Computed properties of Cs2MgI3Br (Immm)

Cs2MgI3Br was modelled from Cs2MgBr4 (I4/mmm; itself a constructed crystal) by replacing 75% of the Br by I in an ordered pattern.

Method
The geometry is from r2SCAN (our DFT code, 500 eV cutoff) under symmetry constraints. Single-point runs followed with G0W0@HSE06 (VASP). Values from PBEsol (our DFT code) follow a separate relaxation.

Computing times, on virtual CPUs of a shared AMD EPYC server
Method | k-points | One run
r2SCAN (our DFT code) | 5×5×5 | 58 s on 1 CPU
PBEsol (our DFT code) | 5×5×5 | 34 s on 1 CPU
HISS (our DFT code) | 3×3×3 | 64 s on 1 CPU
HSE06 (VASP) | 3×3×3 | not given
G0W0@HSE06 (VASP) | 2×2×2 | not given
evGW0@r2SCAN (VASP) | 2×2×2 | not given
One run is the wall time to compute the 7-atom cell from scratch, at fixed geometry with those k-points, plus any analysis of its bands, orbitals and charges, which differs between methods.

The G0W0@HSE06 gap is rough, as its basis and k-mesh aren't fully converged. Spin-orbit coupling is left out of the properties listed below, though the crystal holds I. The formation energy's elemental references include the Br2 molecule and the I2 molecule.

Structure
The crystal is orthorhombic (Immm). Its primitive cell in extended XYZ format, in Å:
7
Lattice="0 -5.4632 0 -5.8684 0 0 2.9342 -2.7316 -9.532" pbc="T T T"
Mg 0 0 0
Br 0 -2.732 0
I -2.934 0 0
I -2.934 -2.732 -6.588
I 0 -5.463 -2.944
Cs -2.934 -2.732 -2.685
Cs 0 -5.463 -6.847

Properties
Property | r2SCAN | G0W0@HSE06 | PBEsol
Band gap (eV) | 3.55 | 5.32 | 2.95
Formation energy (eV/atom) | −1.780 | n/a | −1.610
Volume per atom (Å³) | 43.66 | n/a | 41.74
Mean static permittivity | 8.0 | n/a | 8.4
Bulk modulus (GPa) | n/a | n/a | 15
Harmonic-mean electron mass (m_e) | 0.435 | n/a | 0.398

In r2SCAN the gap is indirect; the valence edge is mainly I p. The self-consistent evGW0@r2SCAN in the program VASP gives a band gap of 5.47 eV.

Stability
At 0 K, r2SCAN finds no imaginary vibration at the zone centre. Its r2SCAN energy of mixing from Cs2MgBr4 and Cs2MgI4 in the I4/mmm structure is −6 meV/atom.